Relaxed surfaces of ZrWO4 (I41/amd)

Miller indices refer to the conventional cell with roughly a = 5.1 Å, c = 10.2 Å. A slab's termination, or an adsorbate's site, needn't be the most stable one. Unless it was free, the lattice is the bulk crystal's, which may come from another functional.

A (112) slab with CO added as an adsorbate (1 C, 25 O, 6 W and 6 Zr atoms, net moment 12 μB), relaxed in r2SCAN+U with the first 12 atoms held:
38
Lattice="6.1566 0 0 0 7.1078 0 0 0 22.2907" pbc="T T F"
O 2.572 6.235 6.248
O 5.629 0.906 6.277
O 2.544 2.645 6.272
O 5.654 4.432 6.25
Zr 3.575 4.448 6.997
Zr 0.496 6.217 6.993
W 3.594 0.897 7.062
W 0.52 2.659 7.062
O 1.551 0.919 7.747
O 4.625 2.639 7.741
O 1.525 4.411 7.77
O 4.597 6.251 7.769
O 3.598 0.868 9.155
O 0.526 2.689 9.155
O 3.572 4.473 9.162
O 0.499 6.2 9.164
Zr 1.542 0.867 9.887
Zr 4.618 2.706 9.897
W 1.525 4.448 9.896
W 4.62 6.208 9.895
O 5.618 0.861 10.638
O 2.555 2.701 10.639
O 5.652 4.472 10.605
O 2.58 6.183 10.624
O 1.533 0.918 12.026
O 1.515 4.411 12.032
O 4.643 6.232 12.041
O 4.618 2.664 12.063
W 5.649 0.896 12.722
W 2.555 2.656 12.723
Zr 2.574 6.227 12.775
Zr 5.653 4.444 12.86
O 3.607 0.912 13.514
O 0.55 2.6 13.53
O 3.521 4.421 13.55
O 0.526 6.284 13.546
C 5.623 4.405 15.375
O 5.587 4.355 16.497

A (112) slab with CO added as an adsorbate (1 C, 25 O, 6 W and 6 Zr atoms, net moment 12 μB), relaxed in r2SCAN+U with the first 12 atoms held:
38
Lattice="6.1566 0 0 0 7.1078 0 0 0 22.2907" pbc="T T F"
O 2.572 6.235 6.248
O 5.629 0.906 6.277
O 2.544 2.645 6.272
O 5.654 4.432 6.25
Zr 3.575 4.448 6.997
Zr 0.496 6.217 6.993
W 3.594 0.897 7.062
W 0.52 2.659 7.062
O 1.551 0.919 7.747
O 4.625 2.639 7.741
O 1.525 4.411 7.77
O 4.597 6.251 7.769
O 0.502 2.694 9.133
O 3.624 0.844 9.163
O 3.591 4.489 9.172
O 0.477 6.19 9.164
Zr 1.541 0.892 9.899
Zr 4.594 2.688 9.898
W 1.537 4.433 9.894
W 4.625 6.214 9.882
O 2.531 2.689 10.566
O 5.68 4.437 10.647
O 2.534 6.191 10.628
O 5.666 0.894 10.654
O 4.626 6.253 11.96
O 1.581 0.97 12.105
O 4.492 2.624 12.068
O 1.605 4.357 12.073
W 5.605 0.891 12.729
W 2.541 2.656 12.82
Zr 5.642 4.465 12.798
Zr 2.598 6.211 12.775
O 0.384 2.65 13.516
O 0.498 6.229 13.499
O 3.7 0.794 13.57
O 3.659 4.544 13.584
C 2.565 2.619 14.94
O 2.579 2.594 16.069

A (112) slab with H2O added as an adsorbate (2 H, 25 O, 6 W and 6 Zr atoms, net moment 12 μB), relaxed in r2SCAN+U with the first 12 atoms held:
39
Lattice="6.1566 0 0 0 7.1078 0 0 0 22.2907" pbc="T T F"
O 2.572 6.235 6.248
O 5.629 0.906 6.277
O 2.544 2.645 6.272
O 5.654 4.432 6.25
Zr 3.575 4.448 6.997
Zr 0.496 6.217 6.993
W 3.594 0.897 7.062
W 0.52 2.659 7.062
O 1.551 0.919 7.747
O 4.625 2.639 7.741
O 1.525 4.411 7.77
O 4.597 6.251 7.769
O 0.487 2.705 9.149
O 0.47 6.186 9.136
O 3.648 0.894 9.167
O 3.594 4.454 9.17
Zr 1.569 0.834 9.912
Zr 4.624 2.706 9.861
W 1.529 4.462 9.872
W 4.601 6.238 9.918
O 2.541 6.176 10.517
O 2.493 2.678 10.622
O 5.728 0.814 10.672
O 5.658 4.535 10.675
O 4.614 2.608 11.949
O 1.61 4.414 12.042
O 4.449 6.399 12.091
O 1.686 0.866 12.17
W 5.706 0.96 12.735
W 2.632 2.705 12.709
Zr 5.622 4.451 12.802
Zr 2.48 6.083 12.917
O 0.529 2.686 13.468
O 3.652 4.294 13.537
O 0.37 6.192 13.473
O 3.934 1.383 13.839
H 3.586 0.695 14.478
O 2.833 6.503 14.878
H 3.214 5.842 15.461

A (112) slab with H2O added as an adsorbate (2 H, 25 O, 6 W and 6 Zr atoms, net moment 12 μB), relaxed in r2SCAN+U with the first 12 atoms held:
39
Lattice="6.1566 0 0 0 7.1078 0 0 0 22.2907" pbc="T T F"
O 2.572 6.235 6.248
O 5.629 0.906 6.277
O 2.544 2.645 6.272
O 5.654 4.432 6.25
Zr 3.575 4.448 6.997
Zr 0.496 6.217 6.993
W 3.594 0.897 7.062
W 0.52 2.659 7.062
O 1.551 0.919 7.747
O 4.625 2.639 7.741
O 1.525 4.411 7.77
O 4.597 6.251 7.769
O 0.491 2.686 9.145
O 0.467 6.204 9.137
O 3.626 0.891 9.164
O 3.617 4.45 9.173
Zr 1.54 0.843 9.879
Zr 4.625 2.688 9.87
W 1.561 4.475 9.891
W 4.594 6.205 9.918
O 2.543 6.202 10.503
O 2.488 2.706 10.634
O 5.634 0.811 10.68
O 5.751 4.501 10.653
O 4.606 2.696 11.964
O 1.576 0.901 12.071
O 4.465 6.14 12.078
O 1.712 4.492 12.169
W 5.604 0.911 12.732
W 2.637 2.63 12.721
Zr 5.781 4.428 12.776
Zr 2.506 6.385 12.969
O 3.681 1.024 13.512
O 0.518 2.614 13.471
O 0.342 6.297 13.511
O 3.852 3.932 13.868
H 3.432 4.499 14.56
O 2.655 5.873 14.918
H 1.986 6.04 15.585

A (112) slab with H2O added as an adsorbate (2 H, 25 O, 6 W and 6 Zr atoms, net moment 12 μB), relaxed in r2SCAN+U with the first 12 atoms held:
39
Lattice="6.1566 0 0 0 7.1078 0 0 0 22.2907" pbc="T T F"
O 2.572 6.235 6.248
O 5.629 0.906 6.277
O 2.544 2.645 6.272
O 5.654 4.432 6.25
Zr 3.575 4.448 6.997
Zr 0.496 6.217 6.993
W 3.594 0.897 7.062
W 0.52 2.659 7.062
O 1.551 0.919 7.747
O 4.625 2.639 7.741
O 1.525 4.411 7.77
O 4.597 6.251 7.769
O 0.5 2.697 9.134
O 3.626 0.853 9.164
O 3.595 4.486 9.176
O 0.477 6.193 9.161
Zr 1.542 0.89 9.899
Zr 4.597 2.69 9.905
W 1.538 4.439 9.891
W 4.626 6.216 9.88
O 2.515 2.69 10.583
O 2.537 6.192 10.616
O 5.672 0.891 10.656
O 5.688 4.438 10.651
O 4.616 6.252 11.954
O 1.598 0.952 12.108
O 4.486 2.623 12.064
O 1.621 4.387 12.075
W 5.616 0.885 12.732
W 2.52 2.668 12.798
Zr 5.657 4.461 12.8
Zr 2.614 6.215 12.774
O 0.395 2.655 13.474
O 0.491 6.231 13.505
O 3.735 0.773 13.623
O 3.679 4.557 13.63
H 3.288 1.829 14.982
O 2.7 2.624 14.99
H 3.267 3.419 15.063

A (112) slab with H2O added as an adsorbate (2 H, 25 O, 6 W and 6 Zr atoms, net moment 12 μB), relaxed in r2SCAN+U with the first 12 atoms held:
39
Lattice="6.1566 0 0 0 7.1078 0 0 0 22.2907" pbc="T T F"
O 2.572 6.235 6.248
O 5.629 0.906 6.277
O 2.544 2.645 6.272
O 5.654 4.432 6.25
Zr 3.575 4.448 6.997
Zr 0.496 6.217 6.993
W 3.594 0.897 7.062
W 0.52 2.659 7.062
O 1.551 0.919 7.747
O 4.625 2.639 7.741
O 1.525 4.411 7.77
O 4.597 6.251 7.769
O 0.489 2.681 9.145
O 0.466 6.202 9.136
O 3.626 0.888 9.165
O 3.617 4.447 9.172
Zr 1.536 0.841 9.877
Zr 4.625 2.686 9.871
W 1.562 4.474 9.889
W 4.593 6.203 9.917
O 2.542 6.201 10.501
O 2.486 2.709 10.632
O 5.633 0.809 10.685
O 5.752 4.501 10.65
O 4.603 2.699 11.963
O 1.583 0.9 12.07
O 4.46 6.124 12.077
O 1.713 4.488 12.174
W 5.607 0.919 12.736
W 2.639 2.629 12.72
Zr 5.781 4.436 12.772
Zr 2.51 6.382 12.966
O 3.685 1.025 13.512
O 0.514 2.609 13.467
O 0.343 6.301 13.505
O 3.856 3.932 13.872
H 3.439 4.48 14.578
O 2.659 5.874 14.915
H 2.022 6.12 15.588

A (112) slab (24 O, 6 W and 6 Zr atoms, net moment 12 μB), relaxed in r2SCAN+U with the first 12 atoms held:
36
Lattice="6.1566 0 0 0 7.1078 0 0 0 22.2907" pbc="T T F"
O 2.572 6.235 6.248
O 5.629 0.906 6.277
O 2.544 2.645 6.272
O 5.654 4.432 6.25
Zr 3.575 4.448 6.997
Zr 0.496 6.217 6.993
W 3.594 0.897 7.062
W 0.52 2.659 7.062
O 1.551 0.919 7.747
O 4.625 2.639 7.741
O 1.525 4.411 7.77
O 4.597 6.251 7.769
O 3.603 0.864 9.156
O 0.52 2.692 9.154
O 3.575 4.471 9.168
O 0.495 6.191 9.165
Zr 1.535 0.864 9.897
Zr 4.614 2.691 9.894
W 1.535 4.448 9.896
W 4.614 6.215 9.895
O 5.629 0.863 10.636
O 2.547 2.691 10.635
O 5.654 4.472 10.625
O 2.574 6.191 10.623
O 1.523 0.917 12.048
O 4.6 2.638 12.045
O 1.549 4.411 12.022
O 4.626 6.252 12.021
W 5.63 0.897 12.729
W 2.553 2.658 12.728
Zr 5.653 4.447 12.796
Zr 2.574 6.215 12.796
O 3.605 0.909 13.517
O 0.523 2.646 13.515
O 3.576 4.429 13.541
O 0.497 6.232 13.54

A (112) slab with NH3 added as an adsorbate (3 H, 1 N, 24 O, 6 W and 6 Zr atoms, net moment 12 μB), relaxed in r2SCAN+U with the first 12 atoms held:
40
Lattice="6.1566 0 0 0 7.1078 0 0 0 22.2907" pbc="T T F"
O 2.572 6.235 6.248
O 5.629 0.906 6.277
O 2.544 2.645 6.272
O 5.654 4.432 6.25
Zr 3.575 4.448 6.997
Zr 0.496 6.217 6.993
W 3.594 0.897 7.062
W 0.52 2.659 7.062
O 1.551 0.919 7.747
O 4.625 2.639 7.741
O 1.525 4.411 7.77
O 4.597 6.251 7.769
O 3.59 0.868 9.154
O 0.535 2.68 9.157
O 3.567 4.474 9.156
O 0.507 6.209 9.166
Zr 1.547 0.869 9.876
Zr 4.622 2.716 9.905
W 1.52 4.447 9.898
W 4.624 6.203 9.896
O 5.601 0.864 10.644
O 5.648 4.471 10.57
O 2.591 6.171 10.634
O 2.569 2.715 10.65
O 1.539 0.922 12.001
O 1.471 4.41 12.044
O 4.642 2.691 12.09
O 4.674 6.205 12.064
W 5.684 0.89 12.723
W 2.546 2.654 12.727
Zr 2.577 6.229 12.767
Zr 5.643 4.436 12.915
O 3.599 0.908 13.517
O 0.588 2.556 13.566
O 3.474 4.43 13.579
O 0.56 6.34 13.582
N 5.67 4.445 15.302
H 6.153 3.618 15.631
H 4.714 4.442 15.634
H 6.145 5.281 15.618

A (112) slab with NH3 added as an adsorbate (3 H, 1 N, 24 O, 6 W and 6 Zr atoms, net moment 12 μB), relaxed in r2SCAN+U with the first 12 atoms held:
40
Lattice="6.1566 0 0 0 7.1078 0 0 0 22.2907" pbc="T T F"
O 2.572 6.235 6.248
O 5.629 0.906 6.277
O 2.544 2.645 6.272
O 5.654 4.432 6.25
Zr 3.575 4.448 6.997
Zr 0.496 6.217 6.993
W 3.594 0.897 7.062
W 0.52 2.659 7.062
O 1.551 0.919 7.747
O 4.625 2.639 7.741
O 1.525 4.411 7.77
O 4.597 6.251 7.769
O 0.48 2.687 9.118
O 3.63 0.836 9.169
O 3.627 4.496 9.176
O 0.467 6.203 9.159
Zr 1.535 0.899 9.873
Zr 4.583 2.704 9.936
W 1.56 4.429 9.877
W 4.627 6.219 9.878
O 2.506 2.68 10.503
O 2.524 6.175 10.608
O 5.633 0.921 10.686
O 5.776 4.412 10.672
O 4.615 6.182 11.931
O 1.575 0.916 12.068
O 4.419 2.783 12.134
O 1.738 4.355 12.247
W 5.587 0.882 12.743
Zr 5.749 4.474 12.812
Zr 2.617 6.258 12.769
W 2.484 2.514 12.886
O 3.699 0.794 13.532
O 0.349 2.58 13.506
O 0.506 6.287 13.481
O 3.977 4.989 13.975
H 3.542 4.263 14.548
N 2.711 2.915 14.87
H 3.281 2.238 15.363
H 1.85 3.051 15.385

A (112) slab with NH3 added as an adsorbate (3 H, 1 N, 24 O, 6 W and 6 Zr atoms, net moment 10 μB), relaxed in r2SCAN+U with the first 12 atoms held:
40
Lattice="6.1566 0 0 0 7.1078 0 0 0 22.2907" pbc="T T F"
O 2.572 6.235 6.248
O 5.629 0.906 6.277
O 2.544 2.645 6.272
O 5.654 4.432 6.25
Zr 3.575 4.448 6.997
Zr 0.496 6.217 6.993
W 3.594 0.897 7.062
W 0.52 2.659 7.062
O 1.551 0.919 7.747
O 4.625 2.639 7.741
O 1.525 4.411 7.77
O 4.597 6.251 7.769
O 0.481 2.701 9.12
O 3.643 0.841 9.161
O 3.618 4.497 9.189
O 0.467 6.193 9.161
Zr 1.546 0.888 9.879
Zr 4.602 2.71 9.92
W 1.554 4.434 9.904
W 4.631 6.222 9.87
O 2.5 2.646 10.513
O 2.522 6.211 10.619
O 5.665 0.93 10.679
O 5.753 4.422 10.692
O 4.619 6.237 11.915
O 4.391 2.773 12.1
O 1.823 4.329 12.111
O 1.531 0.927 12.175
W 5.57 0.88 12.735
W 2.459 2.547 12.802
Zr 2.661 6.201 12.803
Zr 5.628 4.493 12.858
O 0.348 2.608 13.491
O 0.505 6.228 13.486
O 3.707 0.786 13.58
O 3.882 4.846 13.855
N 2.622 2.768 14.954
H 3.163 3.646 14.995
H 3.148 1.999 15.359
H 1.72 2.869 15.405

A (112) slab with NH3 added as an adsorbate (3 H, 1 N, 24 O, 6 W and 6 Zr atoms, net moment 12 μB), relaxed in r2SCAN+U with the first 12 atoms held:
40
Lattice="6.1566 0 0 0 7.1078 0 0 0 22.2907" pbc="T T F"
O 2.572 6.235 6.248
O 5.629 0.906 6.277
O 2.544 2.645 6.272
O 5.654 4.432 6.25
Zr 3.575 4.448 6.997
Zr 0.496 6.217 6.993
W 3.594 0.897 7.062
W 0.52 2.659 7.062
O 1.551 0.919 7.747
O 4.625 2.639 7.741
O 1.525 4.411 7.77
O 4.597 6.251 7.769
O 0.5 2.695 9.132
O 3.625 0.843 9.164
O 3.592 4.491 9.172
O 0.476 6.19 9.164
Zr 1.541 0.901 9.902
Zr 4.588 2.687 9.9
W 1.537 4.431 9.893
W 4.628 6.215 9.877
O 2.528 2.689 10.565
O 5.681 4.434 10.645
O 2.533 6.192 10.625
O 5.668 0.898 10.652
O 4.63 6.253 11.951
O 1.579 0.967 12.117
O 4.49 2.625 12.072
O 1.604 4.361 12.084
W 5.603 0.89 12.728
Zr 5.643 4.462 12.787
Zr 2.605 6.211 12.76
W 2.542 2.656 12.853
O 0.365 2.65 13.544
O 0.494 6.226 13.525
O 3.712 0.782 13.591
O 3.671 4.564 13.61
N 2.544 2.637 15.055
H 3.085 1.823 15.334
H 1.582 2.57 15.37
H 2.984 3.494 15.373
